Relaxed structures from a DFT study of 4H-SiC (P63mc) with Ge on 1.56% of the C sites (7.6×10²⁰ cm⁻³); periodic array of neutral dopants, site beside 4 Si (quasi-cubic), at the undoped r2SCAN lattice

They can include metastable forms, forms that only their symmetry keeps from distorting, and reference structures, such as a clean host or a free molecule. Many lattices were held, and may come from another functional.

A doped cell (63 C, 1 Ge and 64 Si atoms), relaxed in r2SCAN on the undoped crystal's lattice:
128
Lattice="0 0 10.0772 12.3113 0 0 -6.1556 10.6619 0" pbc="T T T"
Si 6.156 0.002 0.001
Si 4.618 2.666 0.004
Si 7.693 2.666 0.004
Si 0 5.333 0.002
Si 3.08 5.33 0.001
Si 6.156 5.33 0.004
Si 9.232 5.33 0.001
Si -1.537 7.996 0.002
Si 1.537 7.996 0.002
Ge 0 0 1.863
C 3.151 0.001 1.888
C 6.156 0.004 1.885
C 9.16 0.001 1.888
C -1.576 2.728 1.888
C 1.576 2.728 1.888
C 4.619 2.667 1.892
C 7.692 2.667 1.892
C 0 5.337 1.891
C 3.082 5.329 1.885
C 6.156 5.328 1.892
C 9.23 5.329 1.885
C -4.581 7.933 1.888
C 4.581 7.933 1.888
C -1.534 7.994 1.891
C 1.534 7.994 1.891
Si 3.082 1.78 2.528
Si 6.156 1.778 2.521
Si 9.229 1.78 2.528
Si 4.618 4.442 2.521
Si 7.694 4.442 2.521
Si -1.559 4.474 2.517
Si 1.559 4.474 2.517
Si -3.061 7.075 2.517
Si 0 7.108 2.52
Si 3.061 7.075 2.517
Si 6.156 7.103 2.528
Si -1.502 9.775 2.517
Si 1.502 9.775 2.517
Si 0 2.028 2.607
Si -4.399 9.648 2.607
Si 4.399 9.648 2.607
C 3.075 1.775 4.422
C 6.156 1.776 4.417
C 9.236 1.775 4.422
C 4.616 4.443 4.417
C 7.695 4.443 4.417
C -1.542 4.453 4.412
C 1.542 4.453 4.412
C -3.07 7.1 4.412
C 0 7.108 4.415
C 3.07 7.1 4.412
C 6.156 7.111 4.422
C -1.528 9.771 4.412
C 1.528 9.771 4.412
C 0 1.826 4.472
C -4.574 9.749 4.472
C 4.574 9.749 4.472
Si 0 0 5.009
Si 6.156 0 5.044
Si 4.617 2.666 5.041
Si 7.694 2.666 5.041
Si -3.078 5.331 5.044
Si 0 5.334 5.039
Si 3.078 5.331 5.044
Si 6.156 5.331 5.041
Si -1.536 7.995 5.039
Si 1.536 7.995 5.039
Si -1.549 2.688 5.056
Si 1.549 2.688 5.056
Si -4.602 7.977 5.056
Si 4.602 7.977 5.056
Si -3.054 10.659 5.056
Si 3.054 10.659 5.056
C 0 0 6.911
C 6.156 0.001 6.931
C -1.548 2.684 6.925
C 1.548 2.684 6.925
C 4.619 2.667 6.929
C 7.693 2.667 6.929
C -3.078 5.331 6.931
C 0 5.333 6.928
C 3.078 5.331 6.931
C 6.156 5.329 6.929
C -4.605 7.979 6.925
C -1.537 7.995 6.928
C 1.537 7.995 6.928
C 4.605 7.979 6.925
C -3.057 10.66 6.925
C 3.057 10.66 6.925
Si 1.566 0.904 7.512
Si 10.745 0.904 7.512
Si 6.156 8.853 7.512
Si 4.623 0.892 7.565
Si 7.688 0.892 7.565
Si 0 3.557 7.558
Si 3.084 3.558 7.565
Si 6.156 3.554 7.562
Si 9.227 3.558 7.565
Si -1.539 6.219 7.561
Si 1.539 6.219 7.561
Si 4.616 6.212 7.565
Si 7.695 6.212 7.565
Si -3.075 8.883 7.558
Si 0 8.885 7.561
Si 3.075 8.883 7.558
C 1.579 0.911 9.381
C 10.733 0.911 9.381
C 6.156 8.839 9.381
C 4.621 0.891 9.455
C 7.69 0.891 9.455
C 0 3.555 9.454
C 3.082 3.557 9.455
C 6.156 3.554 9.456
C 9.229 3.557 9.455
C -1.539 6.219 9.455
C 1.539 6.219 9.455
C 4.617 6.214 9.455
C 7.695 6.214 9.455
C -3.077 8.884 9.454
C 0 8.885 9.455
C 3.077 8.884 9.454
Si 0 0 9.779
Si 3.084 0 10.072
Si 9.228 0 10.072
Si -1.542 2.671 10.072
Si 1.542 2.671 10.072
Si -4.614 7.992 10.072
Si 4.614 7.992 10.072

A doped cell (63 C, 1 Ge and 64 Si atoms), relaxed in r2SCAN on the undoped crystal's lattice:
128
Lattice="0 0 10.0772 12.3113 0 0 -6.1556 10.6619 0" pbc="T T T"
Si 3.086 0.003 0.006
Si 6.147 0.003 0.006
Si -1.539 2.664 0.002
Si 1.546 2.671 0.006
Si 4.617 2.665 0.003
Si 7.688 2.671 0.006
Si -3.078 5.331 0.001
Si 0 5.331 0.001
Si 3.076 5.322 0.006
Si 6.157 5.322 0.006
Si -4.618 7.997 0.002
Si -1.539 7.997 0.001
Si 1.54 7.997 0.002
C 0.038 0.022 1.814
C 9.195 0.022 1.814
C 4.617 7.952 1.814
C 3.084 0.002 1.889
C 6.149 0.002 1.889
C 1.544 2.67 1.889
C 4.617 2.665 1.889
C 7.69 2.67 1.889
C 10.772 2.663 1.895
C -3.078 5.331 1.89
C 0 5.331 1.89
C 3.076 5.325 1.889
C 6.157 5.325 1.889
C -1.539 7.996 1.89
C 1.541 7.998 1.895
C 7.692 7.998 1.895
Si 4.617 9.773 2.239
Si 0.009 1.778 2.513
Si 3.08 1.778 2.521
Si 6.153 1.778 2.521
Si 9.224 1.778 2.513
Si -1.539 4.443 2.522
Si 1.539 4.442 2.522
Si 4.617 4.439 2.521
Si 7.695 4.442 2.522
Si -3.078 7.108 2.522
Si 0 7.108 2.522
Si 3.082 7.1 2.513
Si 6.152 7.1 2.513
Si -4.612 9.781 2.513
Si -1.539 9.773 2.522
Si 1.534 9.781 2.513
C 0.041 1.837 4.413
C 3.084 1.781 4.417
C 6.149 1.781 4.417
C 9.193 1.837 4.413
C -1.539 4.445 4.415
C 1.535 4.445 4.413
C 4.617 4.435 4.417
C 7.698 4.445 4.413
C 3.046 7.043 4.413
C 6.188 7.043 4.413
C -3.076 7.107 4.415
C -0.002 7.107 4.415
C -4.544 9.778 4.413
C -1.539 9.769 4.413
C 1.466 9.778 4.413
Ge 4.617 9.773 4.413
Si 3.115 0.001 5.039
Si 6.119 0.001 5.039
Si -1.539 2.669 5.036
Si 1.558 2.697 5.039
Si 4.617 2.665 5.042
Si 7.675 2.697 5.039
Si -3.077 5.332 5.039
Si -0.001 5.332 5.039
Si 3.06 5.298 5.039
Si 6.173 5.298 5.039
Si -4.614 7.995 5.036
Si -1.539 7.995 5.039
Si 1.536 7.995 5.036
Si 0.221 0.128 5.134
Si 9.013 0.128 5.134
Si 4.617 7.741 5.134
C 3.087 0.002 6.929
C 6.146 0.002 6.929
C -1.539 2.668 6.923
C 1.546 2.673 6.929
C 4.617 2.665 6.932
C 7.688 2.673 6.929
C -3.078 5.331 6.928
C 0 5.331 6.928
C 3.075 5.322 6.929
C 6.158 5.322 6.929
C -4.614 7.995 6.923
C -1.539 7.996 6.928
C 1.536 7.995 6.923
C 0.043 0.025 6.993
C 9.19 0.025 6.993
C 4.617 7.947 6.993
Si 1.572 0.908 7.588
Si 4.617 0.89 7.565
Si 7.661 0.908 7.588
Si 10.772 0.899 7.557
Si 0.002 3.555 7.559
Si 3.079 3.553 7.565
Si 6.154 3.553 7.565
Si 9.231 3.555 7.559
Si -1.539 6.219 7.559
Si 1.54 6.217 7.559
Si 4.617 6.181 7.588
Si 7.694 6.217 7.559
Si -3.076 8.887 7.559
Si -0.002 8.887 7.559
Si 3.069 8.88 7.557
Si 6.164 8.88 7.557
C 10.772 0.893 9.443
C 3.074 8.883 9.443
C 6.159 8.883 9.443
C 1.57 0.906 9.455
C 4.617 0.89 9.456
C 7.663 0.906 9.455
C 0.001 3.553 9.455
C 3.08 3.553 9.456
C 6.154 3.553 9.456
C 9.232 3.553 9.455
C -1.539 6.219 9.454
C 1.541 6.219 9.455
C 4.617 6.183 9.455
C 7.693 6.219 9.455
C -3.078 8.887 9.455
C 0 8.887 9.455
Si 0.027 0.016 10.031
Si 9.206 0.016 10.031
Si 4.617 7.965 10.031
